Relaxed structures: Fm-3m PbS(100) on P21/c TlAsS2(001)

4 cells of PbS(100) on 1 of TlAsS2(001), with [001] along [100]; the film is strained by +2.8% and −4.5% in the plane and +0.5% along its normal. The learned potential PET-MAD placed the film on the substrate, for up to three pairs of terminations. DFT then relaxed up to 6 Å on each side of the interface, with the rest of the substrate held and the rest of the film rigid, and the same atoms of each slab alone.

The interface (16 As, 32 Pb, 64 S and 16 Tl atoms), relaxed in r2SCAN+rVV10:
128
Lattice="6.1083 0 0 0 11.3571 0 0 0 60.48" pbc="T T F"
Tl 5.202 9.481 7.403
Tl 1.958 6.407 7.804
S 2.054 9.422 8.158
S 5.281 0.839 8.431
As 3.106 1.173 8.357
S 3.017 3.429 8.742
S 5.029 6.226 8.771
As 5.273 3.897 8.96
As 2.303 9.609 10.32
S 2.514 0.56 10.537
S 4.558 9.102 10.556
S 2.26 6.428 10.801
As 4.422 6.805 10.93
S 5.535 3.759 11.127
Tl 5.586 0.82 11.438
Tl 2.359 3.651 11.985
Tl 0.726 7.809 13.297
Tl 3.479 10.733 13.872
S 3.662 7.803 14.141
As 4.817 4.686 14.287
S 0.875 5.039 14.459
S 4.647 2.408 14.661
S 0.458 10.925 14.851
As 0.771 1.879 15.003
As 3.859 7.557 16.3
S 4.173 5.246 16.452
S 6.092 8.087 16.642
S 3.756 10.718 16.844
As 5.923 10.365 17.016
S 0.969 2.125 17.162
Tl 1.152 5.054 17.432
Tl 3.905 2.131 18.006
Tl 2.244 9.226 19.258
Tl 4.996 6.303 19.833
S 5.179 9.232 20.102
As 0.225 0.992 20.248
S 2.392 0.639 20.42
S 0.056 3.27 20.622
S 1.975 6.111 20.812
As 2.288 3.8 20.964
As 5.377 9.478 22.261
S 5.69 0.432 22.413
S 1.5 8.949 22.603
S 5.273 6.318 22.805
As 1.331 6.671 22.977
S 2.486 3.554 23.123
Tl 2.669 0.624 23.393
Tl 5.422 3.548 23.967
Tl 3.82 7.725 25.267
Tl 0.399 10.606 25.884
S 0.663 7.712 26.171
As 1.764 4.641 26.273
S 3.936 4.952 26.367
S 1.589 2.331 26.505
S 3.414 10.784 26.807
As 3.808 1.722 26.882
As 0.814 7.465 28.343
S 1.188 5.156 28.478
S 3.058 7.992 28.73
S 4.077 2.01 29.033
S 0.708 10.542 28.987
As 2.915 10.265 29.053
Tl 4.215 4.98 29.35
Tl 0.894 2.087 29.569
Pb 0.009 9.884 31.993
Pb 3.052 7.068 32.136
Pb 3.098 1.345 32.237
S 5.921 7.017 32.192
Pb 0.048 4.222 32.265
S 2.833 4.172 32.267
S 2.799 9.854 32.255
S 5.853 1.314 32.356
S 5.97 4.187 35.042
S 2.95 7.026 35.003
Pb 6.008 7.063 35.034
S 5.965 9.863 35.045
S 2.918 1.348 35.06
Pb 6.027 1.314 35.137
Pb 2.985 4.197 35.095
Pb 2.939 9.856 35.088
Pb 2.933 1.346 38.129
S 5.987 1.346 38.129
S 2.933 4.185 38.129
Pb 5.987 4.185 38.129
Pb 2.933 7.024 38.129
S 5.987 7.024 38.129
S 2.933 9.863 38.129
Pb 5.987 9.863 38.129
S 2.933 1.346 41.115
Pb 5.987 1.346 41.115
Pb 2.933 4.185 41.115
S 5.987 4.185 41.115
S 2.933 7.024 41.115
Pb 5.987 7.024 41.115
Pb 2.933 9.863 41.115
S 5.987 9.863 41.115
Pb 2.933 1.346 44.102
S 5.987 1.346 44.102
S 2.933 4.185 44.102
Pb 5.987 4.185 44.102
Pb 2.933 7.024 44.102
S 5.987 7.024 44.102
S 2.933 9.863 44.102
Pb 5.987 9.863 44.102
S 2.933 1.346 47.088
Pb 5.987 1.346 47.088
Pb 2.933 4.185 47.088
S 5.987 4.185 47.088
S 2.933 7.024 47.088
Pb 5.987 7.024 47.088
Pb 2.933 9.863 47.088
S 5.987 9.863 47.088
Pb 2.939 1.344 50.195
Pb 5.993 4.184 50.195
Pb 2.939 7.023 50.195
Pb 5.993 9.862 50.195
S 5.99 1.343 50.252
S 2.936 4.183 50.252
S 5.99 7.022 50.252
S 2.936 9.861 50.252
S 2.951 1.345 52.975
Pb 5.963 1.341 53.038
Pb 2.909 4.18 53.038
S 6.006 4.184 52.975
S 2.951 7.023 52.975
Pb 5.963 7.019 53.038
Pb 2.909 9.858 53.038
S 6.006 9.862 52.975

The slab of P21/c TlAsS2(001) alone (16 As, 32 S and 16 Tl atoms), relaxed in r2SCAN+rVV10:
64
Lattice="6.1083 0 0 0 11.3571 0 0 0 35.84" pbc="T T F"
Tl 5.202 9.481 6.692
Tl 1.958 6.407 7.094
S 2.054 9.422 7.448
As 3.106 1.173 7.647
S 5.281 0.839 7.721
S 3.017 3.429 8.032
S 5.029 6.226 8.06
As 5.273 3.897 8.249
As 2.303 9.609 9.61
S 2.514 0.56 9.827
S 4.558 9.102 9.846
S 2.26 6.428 10.091
As 4.422 6.805 10.22
S 5.535 3.759 10.417
Tl 5.586 0.82 10.728
Tl 2.359 3.651 11.275
Tl 0.726 7.809 12.587
Tl 3.479 10.733 13.161
S 3.662 7.803 13.431
As 4.817 4.686 13.577
S 0.875 5.039 13.749
S 4.647 2.408 13.951
S 0.458 10.925 14.141
As 0.771 1.879 14.293
As 3.859 7.557 15.59
S 4.173 5.246 15.742
S 6.092 8.087 15.932
S 3.756 10.718 16.134
As 5.923 10.365 16.306
S 0.969 2.125 16.452
Tl 1.152 5.054 16.721
Tl 3.905 2.131 17.296
Tl 2.244 9.226 18.548
Tl 4.996 6.303 19.122
S 5.179 9.232 19.392
As 0.225 0.992 19.538
S 2.392 0.639 19.71
S 0.056 3.27 19.912
S 1.975 6.111 20.102
As 2.288 3.8 20.254
As 5.377 9.478 21.551
S 5.69 0.432 21.703
S 1.5 8.949 21.893
S 5.273 6.318 22.095
As 1.331 6.671 22.267
S 2.486 3.554 22.413
Tl 2.669 0.624 22.682
Tl 5.422 3.548 23.257
Tl 3.761 7.695 24.554
Tl 0.522 10.558 25.106
S 0.58 7.635 25.404
As 1.738 4.554 25.596
S 3.909 4.92 25.715
S 1.597 2.263 25.973
S 3.602 10.803 26.037
As 3.866 1.757 26.222
As 0.848 7.457 27.568
S 1.135 5.124 27.752
S 3.106 7.926 27.814
S 0.831 10.53 28.114
As 3 10.19 28.208
S 4.137 1.986 28.371
Tl 4.228 4.955 28.641
Tl 0.985 1.905 29.102

The strained slab of Fm-3m PbS(100) alone (32 Pb and 32 S atoms), relaxed in r2SCAN+rVV10:
64
Lattice="6.1083 0 0 0 11.3571 0 0 0 34.56" pbc="T T F"
Pb 2.833 1.351 6.848
Pb 5.887 4.19 6.848
Pb 2.832 7.03 6.845
Pb 5.886 9.868 6.849
S 0.027 1.354 6.929
S 3.081 4.195 6.926
S 0.026 7.033 6.925
S 3.08 9.873 6.927
S 2.982 1.353 9.649
S 6.036 4.191 9.648
S 2.983 7.035 9.648
S 6.037 9.872 9.648
Pb 6.018 1.354 9.714
Pb 2.963 4.195 9.713
Pb 6.019 7.032 9.713
Pb 2.965 9.875 9.713
Pb 2.95 1.355 12.805
S 6.005 1.355 12.805
S 2.95 4.195 12.805
Pb 6.005 4.195 12.805
Pb 2.95 7.034 12.805
S 6.005 7.034 12.805
S 2.95 9.873 12.805
Pb 6.005 9.873 12.805
S 2.95 1.355 15.792
Pb 6.005 1.355 15.792
Pb 2.95 4.195 15.792
S 6.005 4.195 15.792
S 2.95 7.034 15.792
Pb 6.005 7.034 15.792
Pb 2.95 9.873 15.792
S 6.005 9.873 15.792
Pb 2.95 1.355 18.779
S 6.005 1.355 18.779
S 2.95 4.195 18.779
Pb 6.005 4.195 18.779
Pb 2.95 7.034 18.779
S 6.005 7.034 18.779
S 2.95 9.873 18.779
Pb 6.005 9.873 18.779
S 2.95 1.355 21.765
Pb 6.005 1.355 21.765
Pb 2.95 4.195 21.765
S 6.005 4.195 21.765
S 2.95 7.034 21.765
Pb 6.005 7.034 21.765
Pb 2.95 9.873 21.765
S 6.005 9.873 21.765
Pb 2.956 1.354 24.872
S 6.008 1.353 24.928
S 2.953 4.192 24.928
Pb 6.011 4.194 24.872
Pb 2.956 7.033 24.872
S 6.008 7.032 24.928
S 2.953 9.871 24.928
Pb 6.011 9.872 24.872
S 2.969 1.354 27.652
Pb 5.98 1.351 27.715
Pb 2.926 4.19 27.715
S 6.023 4.194 27.652
S 2.969 7.033 27.652
Pb 5.98 7.029 27.715
Pb 2.926 9.868 27.715
S 6.023 9.872 27.652
